Relaxed structures: amorphous SiO2/HfO2 with an oxide layer of 50% Al and 50% Yb

Each slab has the added oxide between SiO2 below and HfO2 above. Learned potentials melted, quenched and relaxed it. DFT then relaxed only its middle, for up to 12 steps.

A slab (Al4Hf24O108Si24Yb4), relaxed in r2SCAN:
164
Lattice="10.5 0 0 0 10.5 0 0 0 29" pbc="T T F"
O 5.676 0.878 5.301
O 5.989 3.707 5.434
O 4.788 8.552 5.517
O 7.83 5.786 5.709
O 5.156 6.067 6.064
Si 5.198 10.013 6.12
Si 5.959 2.256 6.184
Si 6.423 5.077 6.21
O -0.001 6.681 6.156
O 2.629 6.923 6.196
Si 4.192 7.309 6.423
O 2.158 2.069 6.578
O 1.403 4.589 6.573
Si 8.938 6.659 6.564
O 8.448 8.192 6.557
O 8.978 0.225 6.792
O 7.445 2.252 6.807
O 3.774 10.405 6.79
Si 1.363 6.176 6.896
O 10.113 2.678 7.099
O 6.44 9.789 7.142
O 4.737 2.256 7.284
Si 1.163 3.161 7.26
Si 8.029 9.513 7.35
Si 3.377 1.341 7.374
Si 8.837 1.728 7.404
O 6.666 4.734 7.804
O 4.245 7.67 8.021
O 8.926 6.031 8.074
O 1.363 6.406 8.524
O 6.693 7.176 8.645
O 1.645 3.34 8.815
Si 7.486 5.762 8.758
O 2.813 1.052 8.871
O 8.643 1.626 9.012
O 8.263 9.516 8.96
Si 5.213 7.354 9.261
Si 8.433 0.306 9.912
O 4.631 6.052 10.077
Si 1.037 6.583 10.093
O 10.47 7.821 10.242
O 7.674 5.268 10.258
Si 1.568 3.788 10.352
O 5.329 8.491 10.42
O 0.586 5.048 10.566
O 7.168 0.741 10.765
O 3.118 4.016 10.831
O 9.742 10.369 10.75
Yb 2.911 0.909 10.858
O 2.237 6.943 11.082
Si 0.175 9.143 11.177
O 1.213 2.466 11.333
Si 4.224 5.092 11.331
O 1.728 9.706 11.296
O 5.65 4.396 11.693
Si 6.993 5.318 11.723
O 4.721 0.751 11.788
Si 5.737 8.244 12.01
Si 6.273 0.527 12.083
O 6.595 6.848 12.116
O 6.645 9.487 12.521
O 8.061 4.678 12.719
O 10.46 8.655 12.734
O 3.725 5.619 12.827
Yb 2.404 8.152 12.777
Si 0.672 2.271 12.926
O 4.414 8.25 12.892
O 10.116 1.054 13.016
O 6.869 1.528 13.203
O 10.471 3.665 13.294
O 1.954 1.884 13.843
Si 9.098 4.29 13.879
Hf 10.112 10.018 14.205
Si 3.577 5.784 14.41
Si 6.818 2.459 14.499
O 5.63 3.498 14.583
O 9.501 5.58 14.72
O 2.609 7.076 14.744
O 1.699 9.559 14.666
O 8.327 3.117 14.758
O 2.646 4.599 15.127
O 8.41 9.769 15.152
O 4.787 5.785 15.474
O 0.082 0.847 15.7
Hf 2.118 0.961 15.672
O 4.132 1.153 15.683
O 7.349 7.086 15.735
O 6.754 1.501 15.837
Yb 4.197 3.334 16.099
Al 2.051 8.453 16.05
O 0.617 7.456 16.325
Al 7.352 8.803 16.269
Hf 9.33 6.48 16.455
O 5.27 9.146 16.471
Al 5.499 0.453 16.572
Yb 8.747 1.076 16.687
Hf 1.89 5.755 16.673
Hf 6.273 5.784 16.825
O 2.378 2.334 17.168
O 0.194 4.973 17.233
O 2.219 9.926 17.182
O 2.975 7.486 17.288
O 8.767 8.272 17.288
O 5.731 3.89 17.537
O 8.107 5.206 17.462
O 7.132 10.192 17.468
Al 4.5 8.173 17.774
O 2.937 4.738 17.958
O 9.311 2.632 18.092
O 5.691 6.999 18.162
O 5.242 1.212 18.269
O 9.669 0.002 18.446
Hf 2.357 3.165 18.979
Hf 9.409 4.684 18.966
O 9.809 6.602 18.982
Hf 9.452 8.52 19.082
Hf 6.069 2.904 19.191
Hf 2.277 10.044 19.182
O 4.278 9.268 19.302
Hf 6.336 10.273 19.318
O 1.375 1.259 19.439
Hf 9.741 1.535 19.616
O 7.49 1.325 19.702
O 4.196 3.195 19.846
O 0.535 3.615 19.812
O 0.871 8.874 19.801
O 7.739 3.874 19.853
O 7.671 8.872 19.877
O 2.49 5.046 21.45
O 5.987 5.049 21.45
O 9.481 5.05 21.451
O 2.488 10.296 21.451
O 5.988 10.3 21.452
O 9.481 10.301 21.452
O 2.493 2.52 21.642
O 5.993 2.522 21.648
O 9.493 2.524 21.648
O 2.494 7.771 21.644
O 5.994 7.773 21.648
O 9.492 7.775 21.648
Hf 0.743 3.636 21.935
Hf 4.243 3.637 21.935
Hf 7.742 3.64 21.938
Hf 0.743 8.886 21.935
Hf 4.244 8.887 21.936
Hf 7.742 8.89 21.939
Hf 2.493 1.051 23.035
Hf 5.993 1.052 23.038
Hf 9.492 1.054 23.037
Hf 2.493 6.3 23.033
Hf 5.993 6.3 23.037
Hf 9.492 6.303 23.036
O 0.74 5.007 23.403
O 4.243 5.006 23.406
O 7.738 5.01 23.41
O 0.74 10.258 23.405
O 4.243 10.257 23.407
O 7.738 10.261 23.412
O 0.745 2.199 23.461
O 4.241 2.199 23.462
O 7.744 2.202 23.463
O 0.745 7.448 23.461
O 4.242 7.448 23.462
O 7.744 7.451 23.464

A slab (Al4Hf24O108Si24Yb4), relaxed in r2SCAN:
164
Lattice="10.5 0 0 0 10.5 0 0 0 29" pbc="T T F"
O 8.543 4.627 5.439
O 1.223 1.496 5.471
O 0.797 4.043 5.463
O 10.306 6.548 5.461
O 5.775 4.204 5.7
O 3.434 2.932 5.755
O 0.224 9.252 5.799
Si 10.056 5 5.944
Si 1.808 2.898 6.08
Si 1.114 0.074 6.252
Si 7.151 4.893 6.263
O 6.842 6.506 6.295
O 2.092 7.518 6.292
Si 0.482 7.724 6.344
O 2.669 10.062 6.305
O 4.549 8.046 6.601
Si 4.738 3.371 6.658
Si 3.081 8.616 6.939
Si 5.918 7.465 7.233
O 5.706 2.26 7.428
O 0.391 0.531 7.62
O 10.038 4.964 7.575
O 1.788 3.089 7.717
O 7.397 4.171 7.71
O 6.677 8.809 7.714
O 8.363 1.619 7.805
O 4.088 4.281 7.854
O 0.072 7.45 7.919
Si 7.131 2.637 8.195
Si 9.507 0.617 8.427
O 5.611 6.534 8.525
O 2.691 8.867 8.505
O 8.942 9.605 8.532
Si 2.647 4.184 8.589
O 1.87 5.605 8.579
Si 0.286 5.98 8.6
Si 7.537 9.067 9.06
O 7.668 7.535 9.695
O 1.971 0.552 9.845
O 6.915 2.801 9.796
Si 2.885 9.702 9.826
O 9.861 1.205 9.898
O 4.416 10.151 9.92
Si 6.249 6.752 10.018
O 10.377 6.143 10.136
O 2.884 3.715 10.167
O 6.918 9.995 10.224
Si 0.678 0.897 10.739
O 6.261 5.305 10.742
O 8.663 4.481 10.855
O 5.431 7.888 10.884
Si 5.52 9.526 10.929
Si 7.145 3.922 10.97
O 2.444 8.783 11.071
Si 9.546 5.707 11.45
O 1.121 2.329 11.462
Si 2.75 2.966 11.592
O 3.871 1.883 11.912
O 0.458 10.3 11.876
O 8.732 6.887 12.199
O 6.951 3.241 12.403
Si 1.716 9.369 12.402
O 5.269 10.169 12.377
O 10.485 5.032 12.575
Al 0.482 3.396 12.769
Si 4.153 0.671 13.039
O 2.294 3.725 12.98
O 2.726 10.403 13.128
O 1.261 8.186 13.312
Si 8.413 7.686 13.6
O 9.626 2.86 13.722
O 9.006 9.145 13.734
Al 7.794 2.73 13.844
O 6.779 7.622 13.765
O 4.583 1.174 14.466
O 7.54 1.158 14.529
O 4.828 5.946 14.805
O 9.169 6.801 14.822
O 1.2 5.887 14.894
Yb 9.866 4.692 15.021
Si 5.811 7.27 15.03
Yb 2.851 4.653 15.131
O 7.439 3.901 15.153
Hf 1.021 7.795 15.219
Yb 9.103 10.433 15.41
O 5.144 8.564 15.725
Al 5.99 4.768 15.788
Yb 6.024 0.83 15.907
O 1.005 3.589 15.873
O 0.534 9.744 15.912
O 4.561 3.646 15.994
O 6.818 6.423 16.041
O 2.604 8.07 16.317
O 8.043 8.858 16.382
Hf 8.652 6.947 16.895
O 9.253 4.892 17.113
O 0.075 7.417 17.101
O 8.378 1.183 17.277
O 2.783 5.065 17.483
Hf 4.084 8.773 17.509
O 6.001 2.214 17.606
O 2.787 10.356 17.616
O 6.152 4.701 17.681
O 5.973 9.983 17.734
Hf 0.947 9.196 17.827
Hf 0.864 3.925 17.851
Hf 4.295 3.56 18.029
Hf 7.893 3.345 18.085
Al 7.673 9.244 18.112
O 2.36 2.619 18.202
O 9.517 9.546 18.316
O 9.959 2.732 18.563
O 4.64 7.18 18.567
O 7.534 7.47 18.556
O 2.206 8.042 18.889
Hf 9.348 0.887 19.189
Hf 2.728 6.199 19.224
Hf 6.017 0.932 19.28
Hf 2.775 0.954 19.288
Hf 6.239 6.065 19.252
O 0.878 0.152 19.509
O 4.419 2.18 19.523
O 7.686 2.128 19.632
O 7.713 4.745 19.639
O 1.104 5.028 19.555
O 4.388 4.902 19.673
O 4.331 10.119 19.714
O 7.643 10.109 19.709
O 2.589 0.843 21.346
O 6.094 0.844 21.346
O 9.582 0.847 21.351
O 2.598 6.098 21.351
O 6.093 6.096 21.355
O 9.592 6.099 21.36
O 2.592 3.57 21.537
O 6.092 3.569 21.546
O 9.589 3.573 21.549
O 2.588 8.818 21.545
O 6.092 8.816 21.547
O 9.587 8.819 21.552
Hf 0.843 4.689 21.835
Hf 4.342 4.687 21.834
Hf 7.84 4.688 21.841
Hf 0.838 9.935 21.834
Hf 4.341 9.932 21.828
Hf 7.838 9.936 21.835
Hf 2.59 2.1 22.927
Hf 6.089 2.096 22.932
Hf 9.588 2.1 22.935
Hf 2.591 7.349 22.938
Hf 6.09 7.348 22.941
Hf 9.589 7.352 22.945
O 0.838 0.808 23.302
O 4.341 0.804 23.297
O 7.836 0.805 23.308
O 0.848 6.057 23.31
O 4.341 6.054 23.311
O 7.839 6.056 23.317
O 0.843 3.249 23.357
O 4.337 3.246 23.358
O 7.838 3.247 23.365
O 0.839 8.5 23.365
O 4.34 8.498 23.361
O 7.838 8.499 23.369

A slab (Al4Hf24O108Si24Yb4), relaxed in r2SCAN:
164
Lattice="10.5 0 0 0 10.5 0 0 0 29" pbc="T T F"
O 4.267 8.167 5.325
O 5.078 5.465 5.378
O 4.216 2.88 5.453
O 3.462 0.288 5.568
O 1.594 2.156 5.847
O 9.48 2.924 5.765
O 6.843 3.628 5.817
Si 5.203 6.975 6.004
O 1.657 8.867 5.964
Si 3.172 1.799 6.124
Si 5.261 3.991 6.078
O 6.788 7.422 6.106
Si 3.259 9.254 6.075
O 10.28 0.239 6.2
O 8.656 5.58 6.287
O 9.494 8.159 6.336
Si 0.085 1.847 6.396
Si 8.335 3.964 6.392
Si 0.212 9.227 6.687
Si 8.275 7.118 6.768
O 4.516 6.729 7.444
O 3.715 9.208 7.645
O 3.427 1.845 7.735
O 4.916 3.97 7.69
O 0.013 2.103 7.998
O 8.313 3.641 7.972
O 0.502 9.185 8.306
O 8.092 7.309 8.388
Si 3.869 7.798 8.443
Si 4.4 2.756 8.664
Si 9.313 2.744 8.866
O 2.362 7.375 8.871
O 5.733 1.923 9.059
O 10.462 6.867 9.432
Si 1.027 8.085 9.42
O 8.306 1.694 9.557
O 4.941 7.899 9.623
Si 8.923 7.243 9.733
O 3.506 3.185 9.948
O 9.977 3.527 10.127
Si 6.837 1.675 10.218
O 8.867 8.717 10.369
O 8.37 6.095 10.741
O 6.78 0.232 10.866
O 1.24 8.575 10.976
Si 4.919 8.152 11.191
Al 7.586 9.331 11.28
O 4.496 9.709 11.388
O 6.522 2.723 11.472
Si 2.957 2.872 11.454
Si 10.344 3.335 11.705
O 6.479 7.992 11.711
O 2.966 1.26 11.755
O 1.486 3.444 11.767
O 3.923 7.218 11.996
Si 8.992 6.033 12.225
O 9.718 2.056 12.419
O 4.118 3.486 12.436
Si 3.982 0.244 12.503
O 9.692 4.627 12.534
O 9.978 7.274 12.48
Si 0.637 8.405 12.503
Si 5.522 2.739 12.762
O 7.922 9.334 13.037
O 0.262 9.84 13.121
O 5.165 1.171 13.198
O 7.739 6.325 13.286
Al 3.463 7.936 13.483
Si 7.164 7.939 13.535
O 1.693 7.782 13.635
O 3.373 9.748 13.634
Yb 9.044 0.598 13.716
O 5.582 7.974 14.004
O 6.178 3.345 14.11
O 2.445 1.733 14.837
Yb 1.594 10.334 14.938
O 3.625 7.044 15.014
Yb 7.395 4.788 15.139
O 7.729 7.98 15.117
O 10.18 0.544 15.419
O 7.874 1.528 15.459
Si 5.178 7.318 15.486
O 10.337 8.122 15.533
O 5.837 5.906 15.782
O 1.595 5.138 15.888
Hf 1.702 7.184 15.877
Yb 5.934 2.077 15.989
O 10.314 3.34 15.988
O 9.003 5.87 16.079
Si 8.944 7.522 16.058
Hf 1.883 2.962 16.185
O 2.398 9.029 16.445
O 5.283 8.46 16.582
Hf 9.443 1.703 16.805
O 3.842 3.086 17.014
O 7.005 3.637 16.966
Hf 10.432 4.998 17.315
O 1.051 1.389 17.371
O 0.543 6.904 17.537
O 8.441 7.86 17.618
O 3.033 6.92 17.739
Hf 3.906 8.937 17.941
O 8.597 0.161 17.991
O 5.807 1.238 18.018
O 3.434 0.367 18.08
O 1.645 3.96 18.104
Hf 3.919 5.005 18.254
O 9.35 3.541 18.376
Al 4.181 2.003 18.504
Al 9.321 9.135 18.5
O 5.516 6.139 18.57
Hf 7.162 3.761 19.048
O 0.451 9.11 19.024
O 5.117 3.545 19.101
O 5.719 9.031 19.123
Hf 1.597 0.395 19.195
Hf 6.979 0.208 19.276
Hf 1.534 7.112 19.3
Hf 6.897 7.287 19.278
O 0.193 5.54 19.525
Hf 0.569 3.506 19.722
O 7.87 5.528 19.736
O 2.841 8.842 19.728
O 0.162 1.617 19.806
O 2.898 2.017 19.804
O 7.73 2.009 19.832
O 8.183 8.963 19.846
O 2.932 5.552 19.851
O 1.649 0.226 21.429
O 6.899 0.223 21.429
O 1.649 3.724 21.43
O 6.897 3.725 21.431
O 1.649 7.225 21.428
O 6.9 7.221 21.428
O 4.177 0.225 21.63
O 9.429 0.222 21.629
O 4.177 3.728 21.629
O 9.427 3.72 21.63
O 4.178 7.226 21.627
O 9.428 7.223 21.626
Hf 3.067 1.976 21.913
Hf 8.316 1.971 21.915
Hf 3.066 5.477 21.914
Hf 8.317 5.472 21.913
Hf 3.067 8.974 21.914
Hf 8.318 8.973 21.913
Hf 0.405 0.221 23.016
Hf 5.652 0.224 23.016
Hf 0.403 3.72 23.016
Hf 5.652 3.725 23.017
Hf 0.402 7.221 23.015
Hf 5.654 7.223 23.015
O 1.7 1.972 23.387
O 4.507 1.977 23.442
O 6.947 1.973 23.385
O 9.759 1.97 23.441
O 1.701 5.475 23.387
O 4.51 5.477 23.441
O 6.951 5.476 23.388
O 9.76 5.471 23.438
O 1.7 8.973 23.387
O 4.509 8.974 23.44
O 6.949 8.976 23.385
O 9.759 8.971 23.44

A slab (Al4Hf24O108Si24Yb4), relaxed in r2SCAN:
164
Lattice="10.5 0 0 0 10.5 0 0 0 29" pbc="T T F"
O 6.141 0.869 5.395
O 4.824 8.987 5.516
O 6.362 3.542 5.622
O 5.346 5.989 5.574
O 8.602 1.873 5.682
O 3.577 0.885 6.016
Si 7.016 2.098 6.022
Si 4.957 0.007 6.123
O 10.083 3.88 6.145
O 0.947 1.643 6.156
O 1.465 5.712 6.25
O 9.335 6.486 6.206
Si 5.143 7.518 6.183
Si 9.977 2.309 6.491
Si 5.979 4.816 6.552
Si 10.425 5.354 6.702
O 6.708 7.78 6.664
Si 2.174 0.802 6.836
O 1.809 9.721 6.808
O 3.753 7.246 7.046
Si 7.979 6.825 7.082
O 7.331 5.355 7.271
Si 2.366 6.455 7.4
O 6.782 2.084 7.635
O 5.356 10.391 7.721
O 5.014 4.557 7.832
O 1.222 7.476 7.946
O 9.706 1.882 8.038
Si 1.21 9.049 8.155
O 10.347 5.186 8.317
O 2.41 1.189 8.432
O 8.545 7.534 8.401
O 10.334 9.829 8.431
Si 6.513 0.741 8.492
O 2.702 5.34 8.527
O 7.905 10.429 8.511
Si 9.359 0.531 8.872
Si 4.13 4.897 9.148
O 2.06 9.398 9.507
Si 2.353 0.451 9.888
Si 10.426 4.842 9.877
O 4.559 6.217 10.041
Si 8.531 7.263 9.988
O 6.155 1.012 10.064
O 4.264 3.665 10.17
O 10.3 3.327 10.328
O 9.359 0.921 10.438
O 9.068 5.63 10.352
O 1.183 5.472 10.646
O 3.75 0.395 10.654
O 7.117 6.916 10.67
O 1.352 1.265 10.845
O 9.446 8.231 10.84
Si 10.403 1.94 11.173
O 6.822 3.953 11.202
Si 5.118 0.858 11.279
Si 5.259 3.778 11.482
Al 7.644 5.444 11.521
Si 4.391 6.533 11.638
O 2.855 6.879 12.002
O 4.93 2.284 12.108
Si 1.625 5.832 12.159
O 5.239 7.766 12.231
O 4.862 5.112 12.346
O 5.401 10.399 12.579
O 10.089 2.187 12.706
O 2.246 4.536 12.939
Yb 9.307 7.936 12.902
O 8.345 5.952 13.007
O 0.37 6.364 12.999
Si 5.655 8.905 13.272
O 2.277 0.082 13.492
O 7.265 8.936 13.616
O 10.047 9.731 13.942
Yb 3.928 1.453 14.124
Al 9.564 5.448 14.26
Al 9.911 2.563 14.419
Si 1.009 10.379 14.428
Si 2.036 4.375 14.559
O 4.744 8.793 14.612
O 8.593 3.975 14.715
O 0.401 4.128 14.671
O 5.706 2.34 14.788
O 2.777 3.008 15.028
O 8.558 1.555 15.121
O 9.617 7.061 15.074
Hf 8.097 10.179 15.073
O 0.653 1.31 15.171
O 2.409 5.634 15.469
O 1.44 9.14 15.589
Hf 7.11 3.132 15.757
O 3.466 0.441 15.961
Al 10.415 8.19 16.121
Hf 3.537 9.017 16.147
O 6.583 0.026 16.207
O 6.277 4.682 16.63
O 9.269 9.548 16.561
Yb 2.075 1.949 16.85
Yb 2.074 5.774 17.533
O 3.78 7.339 17.454
O 0.571 7.405 17.538
O 7.429 2.145 17.662
O 4.145 2.142 17.75
O 1.336 3.801 17.803
O 7.099 7.212 17.752
Hf 5.644 0.726 17.857
O 0.19 1.427 17.912
Hf 5.596 5.902 17.987
O 4.44 9.647 17.989
Hf 8.93 0.48 18.146
O 3.777 4.931 18.469
O 7.085 10.128 18.81
O 9.246 4.167 19.153
O 2.035 9.425 19.202
O 9.456 9.472 19.231
Hf 0.319 2.924 19.288
Hf 7.583 8.204 19.334
Hf 4.087 3.216 19.394
Hf 7.564 3.264 19.43
O 6.027 4.499 19.393
Hf 0.466 8.179 19.398
Hf 3.672 8.312 19.359
O 5.702 1.854 19.79
O 2.255 2.272 19.829
O 2.172 6.92 19.795
O 5.593 7.326 19.803
O 9.058 1.699 19.852
O 9.196 7.083 19.903
O 0.432 3.028 21.486
O 3.926 3.031 21.484
O 7.434 3.028 21.483
O 0.431 8.278 21.481
O 3.926 8.28 21.481
O 7.434 8.278 21.479
O 0.435 0.501 21.676
O 3.934 0.505 21.675
O 7.435 0.503 21.677
O 0.437 5.75 21.677
O 3.934 5.754 21.676
O 7.436 5.752 21.671
Hf 2.184 1.622 21.969
Hf 5.685 1.62 21.967
Hf 9.186 1.62 21.968
Hf 2.184 6.871 21.967
Hf 5.686 6.87 21.962
Hf 9.187 6.869 21.964
Hf 0.435 4.285 23.07
Hf 3.934 4.287 23.067
Hf 7.436 4.286 23.064
Hf 0.434 9.533 23.066
Hf 3.933 9.537 23.065
Hf 7.435 9.532 23.064
O 2.183 2.995 23.441
O 5.684 2.995 23.435
O 9.185 2.992 23.439
O 2.182 8.244 23.437
O 5.684 8.244 23.43
O 9.184 8.241 23.433
O 2.186 0.186 23.495
O 5.684 0.184 23.494
O 9.185 0.183 23.495
O 2.187 5.437 23.497
O 5.688 5.436 23.491
O 9.184 5.435 23.493

A slab (Al4Hf24O108Si24Yb4), relaxed in r2SCAN:
164
Lattice="10.5 0 0 0 10.5 0 0 0 29" pbc="T T F"
O 1.266 4.502 5.457
O 9.204 5.132 5.634
O 0.423 7.21 5.566
O 2.024 1.841 5.782
O 6.231 4.824 5.822
O 7.524 7.031 5.891
O 1.295 9.807 5.85
Si 0.225 5.643 6.021
O 9.134 9.117 6.005
O 6.347 9.361 5.972
O 3.734 3.728 6.166
Si 7.704 5.474 6.228
Si 2.143 3.384 6.286
Si 0.193 8.676 6.29
O 3.873 10.435 6.374
Si 2.305 0.413 6.516
Si 7.675 8.526 6.452
Si 4.957 4.532 6.85
Si 5.14 9.681 7.047
O 4.251 5.845 7.489
O 0.579 5.734 7.615
O 1.551 3.405 7.828
O 7.866 5.01 7.777
O 4.654 8.32 7.786
O 0.396 8.59 7.882
O 2.048 0.667 8.1
O 5.615 3.677 8.067
O 7.579 8.41 8.078
O 5.914 10.472 8.249
O 7.849 2.363 8.516
Si 7.139 3.821 8.596
Si 4.088 7.032 8.576
Si 1.022 4.642 8.74
O 2.556 7.418 8.927
Si 7.001 9.549 9.072
Si 1.189 8.236 9.23
O 8.256 0.015 9.43
Si 2.107 0.585 9.729
Si 7.748 1.471 9.897
O 4.819 6.56 9.902
O 1.647 9.559 10.04
O 7.168 4.271 10.13
O 0.208 7.346 10.107
O 0.721 4.783 10.235
O 3.604 0.918 10.259
O 6.192 1.372 10.344
O 1.13 1.646 10.463
O 6.506 8.936 10.474
O 8.685 2.046 11.041
O 8.962 5.863 11.141
Si 0.043 6.119 11.139
Si 4.882 1.097 11.252
Si 7.59 5.074 11.478
Si 4.772 6.184 11.515
O 4.014 4.742 11.611
O 6.331 5.93 11.919
Si 1.131 1.955 12.108
Si 6.436 9.398 12.053
O 4.911 10.138 12.074
O 4.872 2.324 12.282
O 4.087 7.338 12.346
O 2.423 2.827 12.41
O 0.934 6.22 12.409
O 7.339 0.194 12.456
Si 8.899 2.705 12.495
O 10.47 3.049 12.465
O 7.963 4.006 12.637
Si 3.833 3.528 12.686
O 1.044 0.545 12.862
O 6.856 8.267 13.054
Yb 3.443 8.845 13.59
O 8.674 1.843 13.836
Si 7.969 0.379 13.978
Al 0.535 6.906 13.995
O 9.316 6.861 14.005
O 1.295 8.528 14.043
O 9.126 9.686 14.009
O 3.962 3.98 14.204
Al 0.403 10.065 14.226
Al 8.147 8.06 14.251
O 4.608 9.371 15.054
O 6.979 0.319 15.196
O 0.943 5.723 15.198
O 0.595 0.44 15.651
Yb 9.588 4.424 15.752
Hf 2.486 4.502 15.77
O 7.573 4.992 15.761
O 7.381 8.224 15.767
Yb 5.592 4.418 15.903
O 4.001 5.939 15.934
O 0.94 3.171 16.034
Al 6.039 9.404 16.051
O 3.586 3.138 16.782
Hf 0.529 1.492 17.28
O 9.154 2.842 17.293
O 5.562 8.149 17.401
O 5.896 0.176 17.499
O 6.072 2.809 17.458
Yb 7.678 6.827 17.457
O 9.633 8.012 17.531
O 2.225 5.379 17.645
O 9.645 5.453 17.559
O 2.336 8.021 17.578
O 9.294 0.334 17.652
O 2.471 0.655 17.682
O 5.801 5.516 17.725
Hf 4.063 6.819 17.848
Hf 4.269 1.581 17.881
Hf 7.665 1.515 17.962
Hf 0.682 6.888 18.072
O 0.78 3.018 18.88
Hf 9.442 4.11 19.089
O 7.599 8.31 19.098
Hf 9.414 9.377 19.078
Hf 2.361 9.519 19.096
Hf 2.434 4.107 19.207
Hf 6.031 4.162 19.172
Hf 5.834 9.314 19.151
O 4.161 2.972 19.328
O 7.723 2.933 19.403
O 4.079 8.277 19.401
O 0.635 0.249 19.484
O 7.717 5.436 19.503
O 4.068 5.541 19.549
O 0.683 8.258 19.508
O 4.212 0.3 19.55
O 7.562 0.292 19.578
O 0.646 5.493 19.629
O 2.4 4.374 21.212
O 5.904 4.366 21.216
O 9.4 4.369 21.213
O 2.395 9.62 21.212
O 5.902 9.617 21.218
O 9.392 9.62 21.216
O 2.401 1.644 21.414
O 5.901 1.641 21.421
O 9.399 1.645 21.416
O 2.398 6.897 21.398
O 5.897 6.89 21.406
O 9.396 6.894 21.402
Hf 0.647 0.53 21.702
Hf 4.148 0.53 21.708
Hf 7.649 0.527 21.709
Hf 0.647 5.779 21.691
Hf 4.146 5.777 21.696
Hf 7.648 5.775 21.696
Hf 2.401 3.116 22.798
Hf 5.902 3.112 22.803
Hf 9.402 3.115 22.8
Hf 2.397 8.36 22.792
Hf 5.899 8.358 22.796
Hf 9.397 8.359 22.795
O 0.652 1.964 23.229
O 4.15 1.964 23.235
O 7.652 1.962 23.237
O 0.649 4.405 23.164
O 4.148 4.403 23.168
O 7.652 4.403 23.171
O 0.648 7.209 23.218
O 4.145 7.208 23.222
O 7.647 7.206 23.223
O 0.643 9.649 23.167
O 4.143 9.648 23.17
O 7.646 9.647 23.176

A slab (Al4Hf24O108Si24Yb4), relaxed in r2SCAN:
164
Lattice="10.5 0 0 0 10.5 0 0 0 29" pbc="T T F"
O 4.432 2.27 5.267
O 1.666 3.479 5.384
O 6.175 0.134 5.553
O 9.395 3.806 5.612
O 7.003 2.709 5.685
O 8.606 9.774 5.936
Si 5.783 1.675 5.994
Si 3.135 2.977 6
O 7.207 5.324 6.227
O 6.801 7.912 6.209
Si 0.353 3.848 6.336
Si 7.929 3.869 6.338
O 0.163 8.031 6.259
Si 7.053 9.508 6.379
O 0.58 0.2 6.493
O 3.737 4.37 6.565
O 2.503 6.864 6.712
Si 10.016 9.482 6.676
O 2.725 1.775 7.006
O 0.433 5.36 6.952
Si 6.63 6.561 7.114
Si 0.928 6.899 7.165
Si 3.577 5.791 7.311
O 5.041 6.431 7.403
Si 1.262 1.297 7.495
O 0.365 2.667 7.482
O 5.627 1.62 7.629
O 8.175 3.65 7.925
O 6.676 9.743 7.952
O 9.646 9.429 8.244
O 7.392 6.573 8.559
Si 6.426 0.661 8.687
O 2.892 5.455 8.743
O 0.65 7.372 8.72
O 1.536 0.612 8.924
O 7.923 1.244 8.949
Si 8.084 2.849 9.326
Si 10.264 8.531 9.425
O 9.498 5.404 9.54
Si 8.346 6.471 9.837
O 5.533 0.358 9.98
O 9.472 2.908 10.148
O 1.264 4.261 10.137
O 6.904 3.608 10.23
O 9.052 7.867 10.246
Si 2.67 5.045 10.302
Si 1.688 0.136 10.438
Si 10.226 4.299 10.462
O 5.252 5.796 10.614
O 0.525 9.388 10.643
O 3.133 10.059 10.709
O 4.944 8.321 10.816
O 2.75 6.601 10.879
Si 4.719 9.931 11.046
Si 6.401 4.822 11.236
O 7.646 5.98 11.223
Si 4.287 6.937 11.317
O 3.481 4.135 11.362
O 1.371 1.311 11.462
O 10.028 4.705 12.019
O 8.488 9.977 12.162
Al 9.981 9.256 12.471
O 5.163 10.291 12.521
O 6.267 4.567 12.807
O 4.167 6.757 12.934
Si 1.108 1.224 13.072
O 0.021 2.389 13.335
Si 0.143 4.01 13.391
Yb 3.695 4.506 13.426
O 9.761 7.736 13.383
Yb 6.944 9.747 13.435
O 0.636 10.216 13.37
Yb 8.143 6.13 13.506
O 1.615 4.526 13.733
O 2.454 1.617 13.894
O 6.601 7.652 13.882
O 9.422 4.469 14.352
Al 4.963 7.285 14.447
O 4.804 5.646 15.106
Al 9.774 7.99 15.163
O 8.776 9.441 15.278
O 6.53 0.168 15.421
O 3.938 3.077 15.393
Si 2.801 1.866 15.48
O 4.161 8.545 15.455
O 8.791 6.591 15.622
O 3.468 0.443 16.009
O 0.721 8.092 16.213
O 1.432 2.255 16.279
O 7.184 3.536 16.416
Hf 5.347 4.235 16.386
Yb 9.345 4.612 16.413
Si 7.688 9.9 16.355
Al 5.084 10.027 16.424
Hf 2.511 9.072 16.694
O 6.602 8.753 16.865
O 8.296 0.357 17.573
O 0.782 5.333 17.666
O 5.741 5.832 17.707
O 1.502 0.067 17.774
O 5.685 0.778 17.751
O 9.261 2.931 17.919
O 4.197 9.268 17.935
O 8.907 8.35 17.956
Hf 7.14 2.197 18.086
O 8.723 5.808 18.135
Hf 0.746 2.042 18.204
O 5.187 3.318 18.174
Hf 0.1 7.235 18.235
Hf 7.186 7.229 18.196
O 1.993 8.057 18.445
O 2.361 3.027 18.681
Hf 1.77 4.721 19.419
Hf 8.742 9.828 19.448
Hf 5.299 10.19 19.384
Hf 5.46 4.809 19.492
O 6.91 8.798 19.505
O 7.234 3.551 19.586
Hf 9.06 4.418 19.593
Hf 1.671 9.747 19.582
O 0.072 0.704 19.805
O 10.442 8.678 19.793
O 7.134 0.837 19.908
O 0.226 3.409 19.851
O 3.598 5.594 19.877
O 3.49 0.358 20.014
O 0.082 6.016 19.992
O 6.945 6.144 19.986
O 1.81 4.792 21.599
O 5.309 4.794 21.597
O 8.819 4.793 21.599
O 1.811 10.042 21.598
O 5.312 10.046 21.598
O 8.819 10.041 21.599
O 1.81 2.07 21.794
O 5.307 2.073 21.791
O 8.808 2.07 21.796
O 1.807 7.32 21.798
O 5.307 7.321 21.794
O 8.804 7.319 21.797
Hf 0.059 0.957 22.082
Hf 3.558 0.958 22.081
Hf 7.057 0.96 22.083
Hf 0.056 6.207 22.084
Hf 3.556 6.209 22.083
Hf 7.055 6.208 22.084
Hf 1.81 3.543 23.183
Hf 5.308 3.544 23.182
Hf 8.811 3.543 23.183
Hf 1.808 8.794 23.184
Hf 5.308 8.795 23.183
Hf 8.808 8.793 23.183
O 0.06 2.397 23.605
O 3.56 2.398 23.608
O 7.056 2.399 23.607
O 0.06 4.838 23.558
O 3.558 4.839 23.556
O 7.059 4.838 23.553
O 0.055 7.647 23.608
O 3.558 7.649 23.609
O 7.054 7.647 23.611
O 0.06 10.087 23.556
O 3.557 10.089 23.554
O 7.06 10.088 23.553
